Relaxed crystal structures

CaMn2F10 (C2), relaxed in r2SCAN+U:
{"group": "C2", "cell": {"a": 8.843, "b": 6.463, "c": 7.247, "beta": 115.3}, "sites": [["Ca", "2a", 0, 0, 0], ["Mn", "4c", 0.0046, 0.462, 0.255], ["F", "2a", 0, 0.3877, 0], ["F", "2b", 0, 0.5328, 0.5], ["F", "4c", 0.0253, 0.1904, 0.7286], ["F", "4c", 0.0278, 0.731, 0.2099], ["F", "4c", 0.2193, 0.4288, 0.3709], ["F", "4c", 0.2218, 0.4976, 0.8729]]}

CaMn2F6 (Pmn21), relaxed in r2SCAN+U:
{"group": "Pmn2_1", "cell": {"a": 7.96, "b": 5.976, "c": 5.397}, "sites": [["Ca", "2a", 0, 0.8519, 0.985], ["Mn", "4b", 0.2513, 0.7233, 0.5085], ["F", "2a", 0, 0.2125, 0.1029], ["F", "2a", 0, 0.7183, 0.3761], ["F", "4b", 0.2042, 0.0274, 0.7301], ["F", "4b", 0.1804, 0.5813, 0.851]]}
